Relaxed structures from a DFT study of Ir(MeCp)(chd) adsorbed on Ir(111) precovered with 7.4 O per nm²

They can include metastable forms and reference structures, such as a clean host or a free molecule. Learned potentials proposed many of the starting structures, and made any amorphous part.

A slab (C12H15Ir151O12), relaxed in rev-vdW-DF2 with the first 100 atoms held:
190
Lattice="13.643 0 0 -6.8215 11.8152 0 0 0 32.5" pbc="T T F"
Ir 1.364 0.788 6
Ir 4.093 0.788 6
Ir 6.821 0.788 6
Ir 9.55 0.788 6
Ir 12.279 0.788 6
Ir 0 3.151 6
Ir 2.729 3.151 6
Ir 5.457 3.151 6
Ir 8.186 3.151 6
Ir 10.914 3.151 6
Ir -1.364 5.514 6
Ir 1.364 5.514 6
Ir 4.093 5.514 6
Ir 6.822 5.514 6
Ir 9.55 5.514 6
Ir -2.729 7.877 6
Ir 0 7.877 6
Ir 2.729 7.877 6
Ir 5.457 7.877 6
Ir 8.186 7.877 6
Ir -4.093 10.24 6
Ir -1.364 10.24 6
Ir 1.364 10.24 6
Ir 4.093 10.24 6
Ir 6.822 10.24 6
Ir 0 0 8.228
Ir 2.729 0 8.228
Ir 5.457 0 8.228
Ir 8.186 0 8.228
Ir 10.914 0 8.228
Ir -1.364 2.363 8.228
Ir 1.364 2.363 8.228
Ir 4.093 2.363 8.228
Ir 6.822 2.363 8.228
Ir 9.55 2.363 8.228
Ir -2.729 4.726 8.228
Ir 0 4.726 8.228
Ir 2.729 4.726 8.228
Ir 5.457 4.726 8.228
Ir 8.186 4.726 8.228
Ir -4.093 7.089 8.228
Ir -1.364 7.089 8.228
Ir 1.364 7.089 8.228
Ir 4.093 7.089 8.228
Ir 6.821 7.089 8.228
Ir -5.457 9.452 8.228
Ir -2.729 9.452 8.228
Ir 0 9.452 8.228
Ir 2.729 9.452 8.228
Ir 5.457 9.452 8.228
Ir 0 1.575 10.456
Ir 2.729 1.575 10.456
Ir 5.457 1.575 10.456
Ir 8.186 1.575 10.456
Ir 10.914 1.575 10.456
Ir -1.364 3.938 10.456
Ir 1.364 3.938 10.456
Ir 4.093 3.938 10.456
Ir 6.822 3.938 10.456
Ir 9.55 3.938 10.456
Ir -2.729 6.301 10.456
Ir 0 6.301 10.456
Ir 2.729 6.301 10.456
Ir 5.457 6.301 10.456
Ir 8.186 6.301 10.456
Ir -4.093 8.665 10.456
Ir -1.364 8.665 10.456
Ir 1.364 8.665 10.456
Ir 4.093 8.665 10.456
Ir 6.821 8.665 10.456
Ir -5.457 11.027 10.456
Ir -2.729 11.027 10.456
Ir 0 11.027 10.456
Ir 2.729 11.027 10.456
Ir 5.457 11.027 10.456
Ir 1.364 0.788 12.684
Ir 4.093 0.788 12.684
Ir 6.821 0.788 12.684
Ir 9.55 0.788 12.684
Ir 12.279 0.788 12.684
Ir 0 3.151 12.684
Ir 2.729 3.151 12.684
Ir 5.457 3.151 12.684
Ir 8.186 3.151 12.684
Ir 10.914 3.151 12.684
Ir -1.364 5.514 12.684
Ir 1.364 5.514 12.684
Ir 4.093 5.514 12.684
Ir 6.822 5.514 12.684
Ir 9.55 5.514 12.684
Ir -2.729 7.877 12.684
Ir 0 7.877 12.684
Ir 2.729 7.877 12.684
Ir 5.457 7.877 12.684
Ir 8.186 7.877 12.684
Ir -4.093 10.24 12.684
Ir -1.364 10.24 12.684
Ir 1.364 10.24 12.684
Ir 4.093 10.24 12.684
Ir 6.822 10.24 12.684
Ir 5.463 0.002 14.87
Ir 8.185 0.004 14.937
Ir 10.914 0.004 14.862
Ir 13.631 0.002 14.911
Ir 12.277 2.349 14.921
Ir 1.372 2.371 14.921
Ir 4.081 2.356 14.9
Ir 6.827 2.367 14.943
Ir 9.553 2.37 14.872
Ir -2.728 4.728 14.918
Ir -0.01 4.726 14.868
Ir 2.715 4.739 14.923
Ir 5.461 4.718 14.898
Ir 8.189 4.741 14.9
Ir -1.362 7.098 14.923
Ir 1.358 7.091 14.862
Ir 4.081 7.088 14.936
Ir 6.819 7.092 14.865
Ir 9.539 7.082 14.902
Ir 0 9.44 14.913
Ir 5.459 9.434 14.917
Ir -5.447 9.466 14.916
Ir -2.737 9.454 14.924
Ir 2.728 9.473 14.896
Ir -4.08 11.811 14.893
Ir 5.463 1.596 17.114
Ir 10.916 1.571 17.13
Ir -1.446 3.938 17.132
Ir 4.077 3.931 17.066
Ir 9.607 3.988 17.149
Ir -2.704 6.213 17.137
Ir -0.008 6.302 17.132
Ir 5.431 6.289 17.117
Ir 1.363 8.663 17.116
Ir 6.827 8.677 17.103
Ir -5.459 11.023 17.1
Ir 0.033 11.012 17.11
Ir 5.475 11.01 17.098
Ir -0.089 1.504 17.173
Ir 8.12 1.529 17.199
Ir 2.735 1.622 17.18
Ir 1.394 3.932 17.19
Ir 6.751 3.923 17.171
Ir 2.772 6.267 17.197
Ir 8.193 6.295 17.205
Ir -1.269 8.617 17.167
Ir 4.187 8.617 17.188
Ir -4.121 8.733 17.184
Ir -2.741 11 17.203
Ir 2.693 11.014 17.188
O 1.337 0.728 18.447
O -0.084 3.16 18.405
O 8.244 3.188 18.402
O -2.715 7.796 18.395
O 2.71 7.898 18.433
O 4.154 10.25 18.437
O 4.148 0.827 18.457
O 9.581 0.82 18.463
O 1.317 5.547 18.457
O 6.729 5.518 18.461
O 8.124 7.939 18.472
O -1.273 10.242 18.463
H 6.504 1.16 19.689
H 1.366 9.85 19.684
H -1.129 8.799 20.48
C 6.507 1.271 20.774
C 1.464 9.905 20.765
H 8.467 2.148 20.894
H 3.322 11.137 21.02
H 4.693 0.072 21.122
H -0.269 7.414 21.179
C -0.61 8.444 21.381
C 7.602 1.85 21.492
C 2.495 10.6 21.476
C 5.493 0.654 21.582
C 0.561 9.309 21.71
Ir 0.571 11.561 21.987
H -1.328 8.407 22.212
H 7.075 3.679 22.469
C 7.355 2.649 22.756
C 2.25 10.429 22.882
C 5.739 0.715 22.994
C 1.035 9.67 23.019
H 8.296 2.731 23.32
H 5.092 0.104 23.631
C 6.254 1.999 23.624
H 2.863 10.814 23.692
H 5.402 2.692 23.758
H 0.574 9.372 23.957
H 6.635 1.778 24.631

A slab (C12H15Ir151O12), relaxed in rev-vdW-DF2 with the first 100 atoms held:
190
Lattice="13.643 0 0 -6.8215 11.8152 0 0 0 32.5" pbc="T T F"
Ir 1.364 0.788 6
Ir 4.093 0.788 6
Ir 6.821 0.788 6
Ir 9.55 0.788 6
Ir 12.279 0.788 6
Ir 0 3.151 6
Ir 2.729 3.151 6
Ir 5.457 3.151 6
Ir 8.186 3.151 6
Ir 10.914 3.151 6
Ir -1.364 5.514 6
Ir 1.364 5.514 6
Ir 4.093 5.514 6
Ir 6.822 5.514 6
Ir 9.55 5.514 6
Ir -2.729 7.877 6
Ir 0 7.877 6
Ir 2.729 7.877 6
Ir 5.457 7.877 6
Ir 8.186 7.877 6
Ir -4.093 10.24 6
Ir -1.364 10.24 6
Ir 1.364 10.24 6
Ir 4.093 10.24 6
Ir 6.822 10.24 6
Ir 0 0 8.228
Ir 2.729 0 8.228
Ir 5.457 0 8.228
Ir 8.186 0 8.228
Ir 10.914 0 8.228
Ir -1.364 2.363 8.228
Ir 1.364 2.363 8.228
Ir 4.093 2.363 8.228
Ir 6.822 2.363 8.228
Ir 9.55 2.363 8.228
Ir -2.729 4.726 8.228
Ir 0 4.726 8.228
Ir 2.729 4.726 8.228
Ir 5.457 4.726 8.228
Ir 8.186 4.726 8.228
Ir -4.093 7.089 8.228
Ir -1.364 7.089 8.228
Ir 1.364 7.089 8.228
Ir 4.093 7.089 8.228
Ir 6.821 7.089 8.228
Ir -5.457 9.452 8.228
Ir -2.729 9.452 8.228
Ir 0 9.452 8.228
Ir 2.729 9.452 8.228
Ir 5.457 9.452 8.228
Ir 0 1.575 10.456
Ir 2.729 1.575 10.456
Ir 5.457 1.575 10.456
Ir 8.186 1.575 10.456
Ir 10.914 1.575 10.456
Ir -1.364 3.938 10.456
Ir 1.364 3.938 10.456
Ir 4.093 3.938 10.456
Ir 6.822 3.938 10.456
Ir 9.55 3.938 10.456
Ir -2.729 6.301 10.456
Ir 0 6.301 10.456
Ir 2.729 6.301 10.456
Ir 5.457 6.301 10.456
Ir 8.186 6.301 10.456
Ir -4.093 8.665 10.456
Ir -1.364 8.665 10.456
Ir 1.364 8.665 10.456
Ir 4.093 8.665 10.456
Ir 6.821 8.665 10.456
Ir -5.457 11.027 10.456
Ir -2.729 11.027 10.456
Ir 0 11.027 10.456
Ir 2.729 11.027 10.456
Ir 5.457 11.027 10.456
Ir 1.364 0.788 12.684
Ir 4.093 0.788 12.684
Ir 6.821 0.788 12.684
Ir 9.55 0.788 12.684
Ir 12.279 0.788 12.684
Ir 0 3.151 12.684
Ir 2.729 3.151 12.684
Ir 5.457 3.151 12.684
Ir 8.186 3.151 12.684
Ir 10.914 3.151 12.684
Ir -1.364 5.514 12.684
Ir 1.364 5.514 12.684
Ir 4.093 5.514 12.684
Ir 6.822 5.514 12.684
Ir 9.55 5.514 12.684
Ir -2.729 7.877 12.684
Ir 0 7.877 12.684
Ir 2.729 7.877 12.684
Ir 5.457 7.877 12.684
Ir 8.186 7.877 12.684
Ir -4.093 10.24 12.684
Ir -1.364 10.24 12.684
Ir 1.364 10.24 12.684
Ir 4.093 10.24 12.684
Ir 6.822 10.24 12.684
Ir 0.01 0.016 14.913
Ir 2.719 0.003 14.922
Ir 8.184 0.019 14.895
Ir 1.379 2.363 14.892
Ir 4.098 2.368 14.869
Ir 6.821 2.368 14.937
Ir 9.549 2.367 14.861
Ir 12.267 2.366 14.91
Ir 0.016 4.737 14.92
Ir 2.716 4.735 14.926
Ir 5.457 4.732 14.938
Ir 8.187 4.732 14.87
Ir 10.915 4.714 14.92
Ir -4.091 7.088 14.917
Ir -1.371 7.088 14.867
Ir 1.363 7.094 14.945
Ir 4.089 7.077 14.911
Ir 6.823 7.105 14.897
Ir 2.721 9.443 14.93
Ir 8.173 9.444 14.9
Ir -2.724 9.461 14.919
Ir -0.005 9.453 14.861
Ir 5.452 9.454 14.863
Ir -1.364 11.804 14.912
Ir 4.094 11.797 14.915
Ir -0.005 1.565 17.096
Ir 5.488 1.556 17.112
Ir 10.931 1.559 17.095
Ir 4.107 3.946 17.102
Ir 9.553 3.934 17.127
Ir -2.812 6.298 17.129
Ir 5.418 6.289 17.145
Ir 8.241 6.347 17.148
Ir -4.071 8.574 17.134
Ir -1.385 8.669 17.121
Ir 4.075 8.666 17.107
Ir -0.004 11.033 17.123
Ir 5.462 11.043 17.101
Ir 2.715 1.535 17.197
Ir 8.15 1.562 17.193
Ir -1.453 3.867 17.166
Ir 6.758 3.892 17.204
Ir 1.366 3.982 17.187
Ir 0.027 6.291 17.189
Ir 2.731 6.3 17.248
Ir 1.396 8.655 17.154
Ir 6.838 8.663 17.203
Ir -2.632 10.98 17.167
Ir 2.819 10.982 17.188
Ir -5.488 11.095 17.179
O 9.614 0.795 18.434
O 2.783 3.161 18.443
O -1.457 5.52 18.417
O 6.879 5.547 18.41
O -0.066 7.919 18.437
O -4.082 10.158 18.389
O 1.339 10.269 18.437
O 4.184 0.783 18.459
O -0.039 3.075 18.456
O 8.221 3.185 18.456
O 5.38 7.889 18.453
O 6.758 10.303 18.474
C 2.992 6.443 19.29
H 1.328 5.284 19.571
H 4.166 4.582 19.677
H 1.592 8.04 19.773
C 3.784 5.519 20.081
C 2.437 7.473 20.161
H 3.919 9.005 20.435
H -0.729 4.263 20.469
H -1.411 6.932 20.537
Ir 1.868 5.599 21.057
C 3.364 8.277 21.054
C -0.126 4.568 21.322
C 3.981 5.901 21.45
H 5.365 7.523 21.531
C -1.126 6.973 21.597
H 1.122 2.74 21.719
C 4.312 7.336 21.806
H -0.687 7.959 21.801
H 2.747 8.864 21.752
C -0.174 5.872 21.935
C 0.855 3.76 21.979
H 4.436 5.13 22.081
H -2.043 6.875 22.2
H 4.237 7.477 22.895
C 1.449 4.572 22.993
C 0.807 5.865 22.988
H 2.248 4.265 23.663
H 1.015 6.69 23.664

A slab (C12H15Ir151O12), relaxed in rev-vdW-DF2 with the first 100 atoms held:
190
Lattice="13.643 0 0 -6.8215 11.8152 0 0 0 32.5" pbc="T T F"
Ir 1.364 0.788 6
Ir 4.093 0.788 6
Ir 6.821 0.788 6
Ir 9.55 0.788 6
Ir 12.279 0.788 6
Ir 0 3.151 6
Ir 2.729 3.151 6
Ir 5.457 3.151 6
Ir 8.186 3.151 6
Ir 10.914 3.151 6
Ir -1.364 5.514 6
Ir 1.364 5.514 6
Ir 4.093 5.514 6
Ir 6.822 5.514 6
Ir 9.55 5.514 6
Ir -2.729 7.877 6
Ir 0 7.877 6
Ir 2.729 7.877 6
Ir 5.457 7.877 6
Ir 8.186 7.877 6
Ir -4.093 10.24 6
Ir -1.364 10.24 6
Ir 1.364 10.24 6
Ir 4.093 10.24 6
Ir 6.822 10.24 6
Ir 0 0 8.228
Ir 2.729 0 8.228
Ir 5.457 0 8.228
Ir 8.186 0 8.228
Ir 10.914 0 8.228
Ir -1.364 2.363 8.228
Ir 1.364 2.363 8.228
Ir 4.093 2.363 8.228
Ir 6.822 2.363 8.228
Ir 9.55 2.363 8.228
Ir -2.729 4.726 8.228
Ir 0 4.726 8.228
Ir 2.729 4.726 8.228
Ir 5.457 4.726 8.228
Ir 8.186 4.726 8.228
Ir -4.093 7.089 8.228
Ir -1.364 7.089 8.228
Ir 1.364 7.089 8.228
Ir 4.093 7.089 8.228
Ir 6.821 7.089 8.228
Ir -5.457 9.452 8.228
Ir -2.729 9.452 8.228
Ir 0 9.452 8.228
Ir 2.729 9.452 8.228
Ir 5.457 9.452 8.228
Ir 0 1.575 10.456
Ir 2.729 1.575 10.456
Ir 5.457 1.575 10.456
Ir 8.186 1.575 10.456
Ir 10.914 1.575 10.456
Ir -1.364 3.938 10.456
Ir 1.364 3.938 10.456
Ir 4.093 3.938 10.456
Ir 6.822 3.938 10.456
Ir 9.55 3.938 10.456
Ir -2.729 6.301 10.456
Ir 0 6.301 10.456
Ir 2.729 6.301 10.456
Ir 5.457 6.301 10.456
Ir 8.186 6.301 10.456
Ir -4.093 8.665 10.456
Ir -1.364 8.665 10.456
Ir 1.364 8.665 10.456
Ir 4.093 8.665 10.456
Ir 6.821 8.665 10.456
Ir -5.457 11.027 10.456
Ir -2.729 11.027 10.456
Ir 0 11.027 10.456
Ir 2.729 11.027 10.456
Ir 5.457 11.027 10.456
Ir 1.364 0.788 12.684
Ir 4.093 0.788 12.684
Ir 6.821 0.788 12.684
Ir 9.55 0.788 12.684
Ir 12.279 0.788 12.684
Ir 0 3.151 12.684
Ir 2.729 3.151 12.684
Ir 5.457 3.151 12.684
Ir 8.186 3.151 12.684
Ir 10.914 3.151 12.684
Ir -1.364 5.514 12.684
Ir 1.364 5.514 12.684
Ir 4.093 5.514 12.684
Ir 6.822 5.514 12.684
Ir 9.55 5.514 12.684
Ir -2.729 7.877 12.684
Ir 0 7.877 12.684
Ir 2.729 7.877 12.684
Ir 5.457 7.877 12.684
Ir 8.186 7.877 12.684
Ir -4.093 10.24 12.684
Ir -1.364 10.24 12.684
Ir 1.364 10.24 12.684
Ir 4.093 10.24 12.684
Ir 6.822 10.24 12.684
Ir 0.01 0.016 14.913
Ir 2.719 0.003 14.922
Ir 8.184 0.019 14.895
Ir 1.379 2.363 14.892
Ir 4.097 2.368 14.869
Ir 6.821 2.368 14.937
Ir 9.549 2.367 14.861
Ir 12.267 2.367 14.91
Ir 0.016 4.737 14.92
Ir 2.716 4.735 14.927
Ir 5.457 4.732 14.938
Ir 8.187 4.733 14.87
Ir 10.915 4.714 14.92
Ir -4.091 7.089 14.917
Ir -1.371 7.088 14.867
Ir 1.363 7.094 14.945
Ir 4.089 7.077 14.911
Ir 6.823 7.105 14.897
Ir 2.721 9.443 14.93
Ir 8.173 9.444 14.9
Ir -2.724 9.461 14.919
Ir -0.005 9.453 14.86
Ir 5.452 9.454 14.863
Ir -1.364 11.804 14.912
Ir 4.094 11.797 14.915
Ir -0.006 1.565 17.096
Ir 5.488 1.556 17.111
Ir 10.931 1.559 17.095
Ir 4.106 3.947 17.102
Ir 9.553 3.934 17.127
Ir -2.813 6.299 17.129
Ir 5.418 6.289 17.146
Ir 8.24 6.347 17.147
Ir -4.071 8.575 17.134
Ir -1.385 8.669 17.121
Ir 4.075 8.666 17.107
Ir -0.004 11.034 17.123
Ir 5.462 11.043 17.101
Ir 2.715 1.535 17.197
Ir 8.149 1.562 17.193
Ir -1.453 3.866 17.166
Ir 6.758 3.892 17.204
Ir 1.366 3.982 17.187
Ir 0.026 6.291 17.188
Ir 2.73 6.3 17.248
Ir 1.396 8.655 17.154
Ir 6.837 8.663 17.203
Ir -2.632 10.98 17.167
Ir 2.818 10.982 17.188
Ir -5.488 11.096 17.179
O 9.614 0.795 18.434
O 2.782 3.161 18.443
O -1.457 5.52 18.416
O 6.879 5.547 18.41
O -0.066 7.919 18.437
O -4.082 10.158 18.389
O 1.339 10.269 18.436
O 4.183 0.784 18.459
O -0.039 3.076 18.457
O 8.221 3.185 18.455
O 5.38 7.889 18.453
O 6.758 10.303 18.474
C 2.988 6.446 19.291
H 1.315 5.296 19.572
H 4.142 4.574 19.686
H 1.604 8.058 19.767
C 3.769 5.515 20.086
C 2.442 7.483 20.158
H 3.937 9.001 20.435
H -0.753 4.293 20.469
H -1.426 6.964 20.512
Ir 1.851 5.617 21.057
C 3.373 8.28 21.053
C -0.152 4.603 21.322
C 3.966 5.899 21.456
H 5.365 7.507 21.536
C -1.139 7.016 21.57
H 1.081 2.77 21.745
H 2.76 8.874 21.748
C 4.31 7.331 21.809
H -0.692 8.002 21.76
C -0.195 5.913 21.922
C 0.82 3.795 21.992
H 4.411 5.124 22.089
H -2.056 6.934 22.176
H 4.234 7.475 22.898
C 1.414 4.614 23.002
C 0.781 5.91 22.98
H 0.991 6.741 23.649
H 2.207 4.308 23.68

A slab (C12H15Ir151O12), relaxed in rev-vdW-DF2 with the first 100 atoms held:
190
Lattice="13.643 0 0 -6.8215 11.8152 0 0 0 32.5" pbc="T T F"
Ir 1.364 0.788 6
Ir 4.093 0.788 6
Ir 6.821 0.788 6
Ir 9.55 0.788 6
Ir 12.279 0.788 6
Ir 0 3.151 6
Ir 2.729 3.151 6
Ir 5.457 3.151 6
Ir 8.186 3.151 6
Ir 10.914 3.151 6
Ir -1.364 5.514 6
Ir 1.364 5.514 6
Ir 4.093 5.514 6
Ir 6.822 5.514 6
Ir 9.55 5.514 6
Ir -2.729 7.877 6
Ir 0 7.877 6
Ir 2.729 7.877 6
Ir 5.457 7.877 6
Ir 8.186 7.877 6
Ir -4.093 10.24 6
Ir -1.364 10.24 6
Ir 1.364 10.24 6
Ir 4.093 10.24 6
Ir 6.822 10.24 6
Ir 0 0 8.228
Ir 2.729 0 8.228
Ir 5.457 0 8.228
Ir 8.186 0 8.228
Ir 10.914 0 8.228
Ir -1.364 2.363 8.228
Ir 1.364 2.363 8.228
Ir 4.093 2.363 8.228
Ir 6.822 2.363 8.228
Ir 9.55 2.363 8.228
Ir -2.729 4.726 8.228
Ir 0 4.726 8.228
Ir 2.729 4.726 8.228
Ir 5.457 4.726 8.228
Ir 8.186 4.726 8.228
Ir -4.093 7.089 8.228
Ir -1.364 7.089 8.228
Ir 1.364 7.089 8.228
Ir 4.093 7.089 8.228
Ir 6.821 7.089 8.228
Ir -5.457 9.452 8.228
Ir -2.729 9.452 8.228
Ir 0 9.452 8.228
Ir 2.729 9.452 8.228
Ir 5.457 9.452 8.228
Ir 0 1.575 10.456
Ir 2.729 1.575 10.456
Ir 5.457 1.575 10.456
Ir 8.186 1.575 10.456
Ir 10.914 1.575 10.456
Ir -1.364 3.938 10.456
Ir 1.364 3.938 10.456
Ir 4.093 3.938 10.456
Ir 6.822 3.938 10.456
Ir 9.55 3.938 10.456
Ir -2.729 6.301 10.456
Ir 0 6.301 10.456
Ir 2.729 6.301 10.456
Ir 5.457 6.301 10.456
Ir 8.186 6.301 10.456
Ir -4.093 8.665 10.456
Ir -1.364 8.665 10.456
Ir 1.364 8.665 10.456
Ir 4.093 8.665 10.456
Ir 6.821 8.665 10.456
Ir -5.457 11.027 10.456
Ir -2.729 11.027 10.456
Ir 0 11.027 10.456
Ir 2.729 11.027 10.456
Ir 5.457 11.027 10.456
Ir 1.364 0.788 12.684
Ir 4.093 0.788 12.684
Ir 6.821 0.788 12.684
Ir 9.55 0.788 12.684
Ir 12.279 0.788 12.684
Ir 0 3.151 12.684
Ir 2.729 3.151 12.684
Ir 5.457 3.151 12.684
Ir 8.186 3.151 12.684
Ir 10.914 3.151 12.684
Ir -1.364 5.514 12.684
Ir 1.364 5.514 12.684
Ir 4.093 5.514 12.684
Ir 6.822 5.514 12.684
Ir 9.55 5.514 12.684
Ir -2.729 7.877 12.684
Ir 0 7.877 12.684
Ir 2.729 7.877 12.684
Ir 5.457 7.877 12.684
Ir 8.186 7.877 12.684
Ir -4.093 10.24 12.684
Ir -1.364 10.24 12.684
Ir 1.364 10.24 12.684
Ir 4.093 10.24 12.684
Ir 6.822 10.24 12.684
Ir 2.735 0.017 14.895
Ir 8.167 0.001 14.865
Ir 10.898 0.004 14.924
Ir 1.346 2.356 14.89
Ir 4.089 2.356 14.908
Ir 6.817 2.366 14.928
Ir 9.555 2.358 14.891
Ir 12.271 2.364 14.943
Ir -2.729 4.748 14.892
Ir 0.003 4.707 14.921
Ir 2.724 4.75 14.89
Ir 5.453 4.726 14.908
Ir 8.201 4.721 14.894
Ir -4.09 7.096 14.944
Ir -1.365 7.092 14.863
Ir 1.352 7.096 14.914
Ir 4.111 7.088 14.892
Ir 6.829 7.093 14.873
Ir -0.002 9.437 14.917
Ir -5.451 9.451 14.938
Ir -2.726 9.46 14.865
Ir 2.741 9.459 14.921
Ir 5.448 9.462 14.924
Ir -1.364 11.811 14.936
Ir 6.828 11.801 14.898
Ir 2.777 1.601 17.144
Ir 8.134 1.606 17.109
Ir 6.838 3.913 17.084
Ir 1.377 3.957 17.113
Ir 4.083 3.973 17.081
Ir 9.535 3.955 17.111
Ir 0.022 6.288 17.106
Ir 2.728 6.297 17.094
Ir 8.207 6.269 17.128
Ir -1.363 8.659 17.13
Ir 6.827 8.685 17.118
Ir -2.694 11.035 17.118
Ir -0.078 11 17.121
Ir 5.44 10.994 17.12
Ir 5.48 1.546 17.165
Ir -0.011 1.609 17.192
Ir 10.888 1.567 17.226
Ir -1.286 3.946 17.184
Ir 5.442 6.228 17.204
Ir -2.774 6.295 17.201
Ir -4.167 8.623 17.213
Ir 1.264 8.597 17.183
Ir 4.101 8.715 17.186
Ir -5.477 10.979 17.17
Ir 2.7 10.985 17.198
O 1.384 0.782 18.419
O 9.422 0.805 18.442
O 10.869 3.234 18.439
O 2.707 7.811 18.444
O 5.515 7.884 18.444
O -4.03 10.261 18.45
O 12.296 0.68 18.468
O 2.755 3.228 18.461
O 6.894 5.439 18.473
O -1.301 5.554 18.453
O -2.696 7.919 18.455
O 1.251 10.232 18.452
C 5.467 1.592 19.328
H 4.974 2.662 19.299
H 7.587 2.282 19.836
H 3.576 0.441 19.918
C 6.727 1.675 20.115
C 4.605 0.7 20.154
H 4.877 5.696 20.201
H 2.737 4.808 20.3
C 5.361 0.201 21.236
C 6.681 0.781 21.209
C 4.594 5.471 21.241
Ir 5.101 2.485 21.348
C 3.185 4.855 21.303
H 2.333 2.852 21.748
H 6.666 4.806 21.662
H 1.541 11.399 21.704
C 5.622 4.525 21.831
H 4.64 6.434 21.779
C 3.237 3.453 21.883
H 2.506 5.47 21.92
H -1.817 11.303 21.977
C 7.816 0.448 22.117
H 8.527 1.282 22.188
C 4.029 3.174 23.047
C 5.343 3.771 23.021
H 7.469 0.183 23.125
H 3.739 2.472 23.83
H 6.088 3.54 23.784
